Relaxed structures from a DFT study of an O vacancy near the interface of monoclinic HfO2(001) on amorphous SiO2

They can include metastable forms and reference structures, such as a clean host or a free molecule. Learned potentials proposed many of the starting structures, and made any amorphous part.

A periodic cell (Hf100O355Si78, charge +2), relaxed in HSE06:
533
Lattice="11.5873 11.5557 0 -11.3424 11.5557 0 0 0 26.6217" pbc="T T T"
O -0.965 1.815 0.113
O 0.508 4.072 0.057
O 2.869 8.632 0.099
O -3.542 8.81 0.089
O 7.936 8.828 0.102
O -8.012 11.321 0.086
O 3.442 11.312 0.097
O -0.859 13.366 0.114
O 0.629 15.622 0.063
O 2.999 20.185 0.089
O 1.155 6.729 0.201
O 1.299 18.279 0.214
O -5.176 15.709 0.315
O 6.281 15.693 0.307
O -1.849 5.301 0.508
O 0.582 9.302 0.51
O 2.892 13.846 0.5
O -8.561 13.852 0.509
O -1.716 16.857 0.515
O 0.711 20.857 0.521
O -3.888 11.799 0.615
O 7.578 11.803 0.626
O -6.015 7.006 0.748
Hf -5.778 11.394 0.672
Hf 5.685 11.404 0.694
O 5.44 7.018 0.766
Hf 3.666 18.327 0.947
Hf 3.534 6.781 0.978
Hf -1.476 9.007 0.964
Hf -1.346 20.567 0.982
Hf 0.786 2.228 1.229
Hf 0.896 13.781 1.228
Hf -3.711 4.48 1.254
Hf -3.58 16.036 1.262
Hf -2.229 12.337 1.413
Hf 9.242 12.342 1.416
Hf -6.609 14.746 1.4
Hf 4.845 14.742 1.385
Hf 0.119 5.583 1.582
Hf -9.058 10.093 1.553
Hf 2.4 10.092 1.557
Hf 0.246 17.134 1.592
Hf -4.653 7.983 1.673
Hf 6.815 7.985 1.68
O 3.621 4.895 1.768
O -10.145 11.867 1.781
O 1.315 11.867 1.782
O -3.034 14.232 1.824
O 8.433 14.236 1.821
O 3.738 16.45 1.763
O -5.62 9.723 1.88
O 5.855 9.727 1.893
O -0.847 7.346 1.999
O -0.718 18.902 2.007
O -1.344 10.684 2.392
O 10.125 10.686 2.402
O -5.874 12.998 2.365
O 5.589 13 2.355
O 0.906 3.774 2.545
O -3.729 6.16 2.465
O 1.025 15.324 2.548
O -3.604 17.719 2.469
O -8.186 8.348 2.566
O 3.283 8.355 2.574
O -0.642 1.74 2.743
O -2.858 8.663 2.712
O 8.613 8.664 2.722
O -0.526 13.295 2.744
O 1.681 6.269 2.808
O -7.613 10.956 2.784
O 3.855 10.958 2.786
O -5.042 15.568 2.833
O 6.418 15.567 2.826
O 1.792 17.815 2.827
O -1.148 5.11 3.222
O -7.803 14.402 3.229
O 3.658 14.399 3.22
O -1.028 16.664 3.225
O 1.242 9.732 3.27
O -3.205 12.106 3.287
O 8.262 12.11 3.29
O 1.369 21.288 3.27
O -5.588 7.573 3.486
O 5.885 7.578 3.495
Hf 2.619 4.612 3.694
Hf -1.978 6.964 3.705
Hf -6.634 9.342 3.744
Hf -11.128 11.55 3.656
Hf 0.334 11.55 3.654
Hf -4.2 13.839 3.693
Hf 7.264 13.844 3.692
Hf 2.741 16.165 3.697
Hf -1.853 18.52 3.714
Hf 4.836 9.347 3.751
Hf -7.375 12.602 4.03
Hf 4.086 12.605 4.032
Hf 1.766 7.927 4.132
Hf -2.805 10.291 4.096
Hf 8.663 10.297 4.104
Hf 1.887 19.482 4.131
Hf -0.61 3.35 4.157
Hf -5.157 5.684 4.175
Hf -0.488 14.903 4.16
Hf -5.03 17.241 4.18
O -9.408 12.339 4.416
O 2.055 12.337 4.418
O -2.613 3.036 4.511
O 4.318 5.387 4.484
O -4.815 10.024 4.456
O 6.653 10.027 4.467
O -2.49 14.589 4.513
O 4.438 16.936 4.487
O -0.242 7.554 4.562
O -0.121 19.11 4.57
O -0.925 10.55 5.043
O -5.485 12.867 5.038
O 5.978 12.87 5.036
O 1.303 3.635 5.104
O -3.254 5.929 5.117
O 10.543 10.553 5.052
O 1.425 15.19 5.106
O -3.129 17.486 5.121
O -7.827 8.247 5.158
O 3.641 8.248 5.162
O -0.313 1.466 5.34
O -7.091 10.717 5.347
O -0.191 13.02 5.339
O 2.063 6.075 5.41
O -2.515 8.381 5.366
O 4.377 10.719 5.354
O -4.74 15.331 5.39
O 6.723 15.331 5.387
O 2.185 17.63 5.42
O -2.391 19.94 5.378
O 1.362 8.973 5.917
O -3.187 11.294 5.923
O 8.279 11.3 5.929
O -7.749 13.598 5.904
O 3.713 13.605 5.901
O 1.481 20.526 5.919
O -0.97 4.385 5.955
O -5.513 6.592 6.047
O -0.847 15.94 5.957
O 5.955 6.593 6.054
Hf 1.594 1.736 6.283
Hf -2.986 4.058 6.343
Hf -0.613 8.62 6.333
Hf -5.186 10.96 6.289
Hf 6.281 10.964 6.297
Hf 1.713 13.295 6.285
Hf -2.862 15.611 6.344
Hf -0.49 20.177 6.343
Hf 3.927 6.358 6.374
Hf 4.048 17.911 6.376
Hf -8.362 9.654 6.741
Hf 3.106 9.654 6.744
Hf -1.442 11.973 6.707
Hf 10.026 11.976 6.711
Hf -6.028 14.304 6.716
Hf 5.433 14.31 6.719
Hf 0.771 5.065 6.783
Hf -3.769 7.347 6.784
Hf 0.891 16.621 6.788
Hf -3.646 18.907 6.792
O -9.332 11.443 7.048
O 2.142 11.449 7.05
O 4.364 4.531 7.142
O -4.753 9.122 7.1
O 6.715 9.127 7.111
O -2.371 13.791 7.134
O 9.091 13.793 7.134
O -0.149 6.856 7.233
O 4.481 16.089 7.152
O -0.032 18.412 7.241
O -0.588 10.278 7.64
O 1.65 3.355 7.716
O -5.135 12.604 7.658
O 6.326 12.61 7.664
O 1.767 14.911 7.721
O -0.468 21.835 7.655
O -2.898 5.656 7.771
O -7.472 7.959 7.766
O 4.002 7.961 7.77
O -2.776 17.212 7.771
O -6.682 10.518 7.927
O 4.785 10.521 7.941
O 0.104 1.288 7.953
O 2.45 5.918 8.036
O -2.111 8.19 8.026
O 0.224 12.846 7.951
O -4.32 15.178 7.994
O 7.137 15.184 7.989
O 2.563 17.471 8.049
O -1.99 19.751 8.045
O 2.006 9.3 8.505
O -2.514 11.637 8.519
O 8.945 11.64 8.522
O -7.062 13.985 8.543
O 4.391 13.984 8.545
O 2.124 20.854 8.509
O -0.312 4.706 8.616
O -0.193 16.264 8.623
O -4.811 7.032 8.672
O 6.666 7.039 8.684
Hf -5.804 8.804 8.928
Hf 5.668 8.809 8.943
Hf -10.377 11.109 8.875
Hf 1.088 11.111 8.868
Hf -3.428 13.426 8.897
Hf 8.032 13.432 8.893
Hf 3.323 4.205 8.965
Hf 3.433 15.761 8.978
Hf -1.23 6.513 9.057
Hf -1.114 18.066 9.066
Hf -2.087 9.827 9.346
Hf -6.635 12.148 9.28
Hf 4.821 12.153 9.289
Hf 0.164 2.893 9.368
Hf -4.378 5.21 9.427
Hf 2.491 7.555 9.445
Hf 9.375 9.841 9.357
Hf 0.275 14.449 9.374
Hf -4.242 16.759 9.422
Hf 2.598 19.108 9.452
O -4.073 9.523 9.723
O 7.392 9.543 9.739
O -8.632 11.805 9.669
O 2.83 11.797 9.687
O -1.825 2.444 9.865
O 0.531 7.107 9.918
O -1.71 14.004 9.876
O -6.246 16.453 9.856
O 5.204 16.451 9.867
O 0.633 18.67 9.933
O -0.209 10.126 10.195
O -4.747 12.393 10.248
O -0.09 21.677 10.221
O 2.026 3.172 10.311
O 6.707 12.402 10.262
O 2.129 14.737 10.322
O -2.513 5.388 10.397
O -7.054 7.735 10.389
O 4.423 7.736 10.395
O -2.389 16.938 10.398
O -6.326 10.224 10.504
O 5.141 10.232 10.529
O 0.587 12.547 10.543
O -4.005 14.852 10.536
O 7.456 14.851 10.517
O 0.469 0.986 10.551
O 2.83 5.596 10.63
O -1.768 7.907 10.73
O 2.934 17.156 10.651
O -1.669 19.467 10.757
O 2.114 8.845 11.107
O -2.491 10.933 11.132
O 8.974 10.966 11.146
O -7.012 13.162 11.076
O 4.437 13.185 11.082
O 2.219 20.389 11.114
O -0.205 3.882 11.246
O -0.104 15.44 11.264
O -4.761 6.121 11.515
Hf -9.012 12.761 11.519
Hf 2.438 12.76 11.528
O -4.63 17.693 11.516
Hf -2.239 3.649 11.557
Hf 4.709 5.927 11.606
Hf -4.398 10.438 11.589
Hf 7.064 10.476 11.599
Hf -2.133 15.195 11.588
Hf 4.819 17.488 11.621
Hf 0.116 8.245 11.703
Hf 0.221 19.828 11.713
Hf -0.707 11.523 11.81
Hf 10.763 11.536 11.839
Hf -5.196 13.741 11.786
Hf 6.249 13.775 11.779
Hf -7.62 9.466 11.885
Hf 3.843 9.474 11.903
Hf 1.566 4.582 12.025
Hf 1.655 16.15 12.045
Hf -3.055 7.02 12.377
O -3.93 8.749 12.381
O 7.527 8.782 12.388
O -8.447 11.137 12.357
O 3.053 11.159 12.384
Hf -2.953 18.606 12.365
O -6.314 15.401 12.475
O 5.121 15.419 12.494
O 1.467 6.874 12.567
O 1.544 18.435 12.589
O -0.418 9.839 12.712
O -0.32 21.411 12.746
O -1.687 13.197 12.77
O 9.772 13.215 12.795
O 2.561 2.88 12.852
O -4.123 12.205 12.866
O 7.323 12.248 12.899
O 2.649 14.442 12.857
O -7.485 7.713 12.995
O 4.005 7.726 13.014
O 7.739 14.652 13.016
O -2.099 4.935 13.085
O -6.01 10.484 13.072
O 5.488 10.515 13.118
O 0.814 12.189 13.143
O -3.71 14.603 13.051
O -2.05 16.553 13.091
O -0.978 7.069 13.182
O -10.641 12.237 13.168
O -0.913 18.674 13.227
O 3.303 5.393 13.257
O 3.38 16.95 13.278
Si -7.316 14.641 13.519
Si 4.109 14.663 13.532
Si 2.722 6.878 13.577
O -6.525 13.141 13.612
Si -3.067 13.228 13.623
O 4.916 13.167 13.631
Si 8.38 13.294 13.609
Si 2.815 18.445 13.584
O 0.49 4.778 13.652
O 0.543 16.349 13.671
Si -0.864 5.577 13.929
Si -0.797 17.17 13.936
Si -6.27 11.585 14.223
Si 5.172 11.622 14.245
O 1.624 9.79 14.267
O 1.736 21.412 14.296
O -3.408 6.902 14.361
Si 0.813 11.236 14.435
O -3.454 18.556 14.405
Si -10.595 11.33 14.486
O -7.383 15.08 15.034
O 4.005 15.077 15.047
O 2.315 7.37 15.073
O -0.681 10.97 15.052
O 3.962 11.042 15.107
O -7.496 11.078 15.104
O 10.837 11.094 15.132
O 2.41 18.974 15.066
O -3.074 13.165 15.247
O 8.32 13.308 15.245
O -5.133 11.718 15.354
O -1.04 5.366 15.533
Si 1.627 8.766 15.532
O 9.065 9.132 15.454
O 6.255 11.838 15.457
O -1.022 17.027 15.544
Si 1.771 20.379 15.55
O -2.49 9.049 15.595
O 1.623 11.923 15.694
O -9.774 11.989 15.742
Si -3.106 19.333 15.723
Si -3.262 7.617 15.774
O 0.09 8.616 15.973
Si -1.103 9.731 16.014
O 0.239 20.268 16.046
Si -0.941 21.373 16.014
Si -4.368 12.836 16.207
Si 7.012 13.05 16.17
Si -8.522 11.127 16.323
Si 2.884 11.102 16.282
O -4.721 7.842 16.415
O -5.27 14.187 16.397
Si -6.653 15.007 16.445
O 6.848 8.403 16.496
O 6.105 14.349 16.474
Si 4.684 15.176 16.48
O -8.96 9.599 16.69
O 2.489 9.562 16.673
O 4.841 16.744 16.77
O 4.886 5.005 16.859
O -2.495 6.805 16.985
O -2.495 18.469 16.986
Si -1.244 5.798 17.067
Si -1.211 17.441 17.082
O 4.506 7.445 17.403
O -1.205 10.307 17.504
O 10.061 10.291 17.525
O -7.741 14.449 17.474
O 3.619 14.525 17.491
O 0.087 6.551 17.612
O -6.933 7.726 17.647
O -7.927 11.83 17.636
O 3.497 11.861 17.566
O 0.107 18.201 17.63
Si 5.984 7.881 17.663
O -4.066 12.254 17.68
O 7.455 12.469 17.68
Si -5.407 8.29 17.786
Si 4.094 5.911 17.918
O -5.152 9.868 17.914
Si 4.236 17.737 17.905
O 2.641 17.597 18.015
O 2.531 5.824 18.087
O -1.45 4.603 18.195
O -1.425 16.243 18.193
Si 3.149 13.248 18.332
Si -8.206 13.228 18.396
O 1.576 1.828 18.731
Si -4.394 11.036 18.729
O 1.589 13.28 18.68
Si 1.247 17.934 18.74
Si 1.147 6.317 18.787
Si 7.338 11.641 18.998
Si -1.377 10.536 19.074
Si 10.211 10.62 19.072
O -4.858 7.625 19.172
O 6.463 7.761 19.16
O 4.872 5.7 19.308
O 11.04 11.942 19.327
O 4.961 17.222 19.253
O -2.969 10.616 19.388
O 8.615 10.931 19.547
O -0.6 11.892 19.471
O 1.406 7.668 19.613
O 4.091 13.282 19.64
Si -0.685 15.921 19.642
O 0.735 16.7 19.646
O 1.441 19.244 19.647
Si -0.795 4.343 19.685
O 5.958 11.388 19.702
O -7.306 13.292 19.711
O 0.601 5.161 19.762
Si 0.481 13.017 19.841
Si 0.478 1.513 19.865
O -0.664 9.327 19.891
O -5.451 11.402 19.89
O -0.545 20.962 19.931
O -0.46 2.804 20.028
Si -5.408 6.38 20.036
O -0.376 14.375 19.963
Si 6.028 6.448 20.13
O -4.191 5.359 20.285
O -4.002 17.124 20.294
O 1.854 10.094 20.42
Si 0.774 8.872 20.479
O -9.601 10.105 20.469
Si 0.9 20.457 20.527
Si 4.906 12.353 20.639
Si -6.472 12.339 20.704
O -1.751 4.831 20.885
O -1.597 16.45 20.87
O -10.105 12.544 21.206
O 1.333 12.545 21.165
O 6.033 13.23 21.375
Si -3.211 4.989 21.519
O -6.05 6.768 21.477
O 5.384 6.879 21.529
O 3.826 11.507 21.49
O -5.488 13.299 21.531
Si -3.043 16.626 21.527
Si -9.218 11.219 21.603
Si 2.195 11.211 21.554
O -7.619 11.534 21.556
O 0.603 8.447 22.033
O 5.298 15.684 21.97
O -6.125 15.8 21.974
O 7.838 15.111 22.13
O -3.621 15.211 22.103
O 0.688 20.027 22.066
Si 6.345 14.512 22.344
Si -5.105 14.596 22.38
Si 4.998 5.718 22.621
O -3.233 6.182 22.627
Si 5.12 17.199 22.561
O -3.078 17.807 22.647
O -9.722 10.593 23.026
O 1.736 10.587 22.986
O 3.51 5.835 23.144
O 3.634 17.333 23.105
Si 0.761 9.312 23.395
Si 0.883 20.884 23.428
O -5.475 5.773 23.827
O 6.118 13.901 23.823
O -0.678 9.805 23.901
O -5.281 14.08 23.906
O -5.336 17.409 23.861
O -0.558 21.371 23.936
Si -4.103 6.587 23.959
Si -3.947 18.194 23.984
O -4.404 8.141 24.236
O 7.098 8.192 24.24
O -1.225 12.229 24.327
O 10.256 12.243 24.334
O -0.254 2.971 24.422
O 1.695 4.637 24.371
O -0.146 14.518 24.431
O 1.829 16.154 24.376
O -3.179 10.351 24.464
O 8.287 10.404 24.488
Si 3.187 5.161 24.597
O 1.344 8.409 24.594
O 3.621 12.949 24.583
O -7.801 12.991 24.589
Si 3.328 16.68 24.566
O 1.459 19.954 24.606
O -0.756 5.493 24.748
Si -1.66 10.729 24.779
Si 9.812 10.754 24.805
O -0.616 17.05 24.756
Si 4.906 13.932 24.882
Si -6.531 13.994 24.912
O 4.285 15.407 24.892
O -7.201 15.451 24.935
Si 0.311 4.341 25.072
Si 0.439 15.882 25.075
Si -0.372 1.598 25.216
O -3.315 6.014 25.249
Si -0.272 13.139 25.215
Si -4.204 9.385 25.278
Si 7.273 9.423 25.302
O -3.172 17.598 25.265
O 3.42 6.207 25.737
O -5.518 10.196 25.7
O 5.944 10.209 25.713
O -10.208 12.626 25.664
O 1.232 12.607 25.673
O 3.56 17.721 25.715
Si -1.79 6.209 25.757
Si -1.643 17.77 25.77
O -1.332 7.715 25.991
Si -8.574 12.649 25.979
Si 2.864 12.629 25.985
O -1.187 19.276 26.006
Si 1.373 8.209 26.196
Si 1.497 19.76 26.206
O -1.497 10.728 26.393
O 9.976 10.746 26.417
O -6.123 13.386 26.372
O 5.329 13.365 26.352
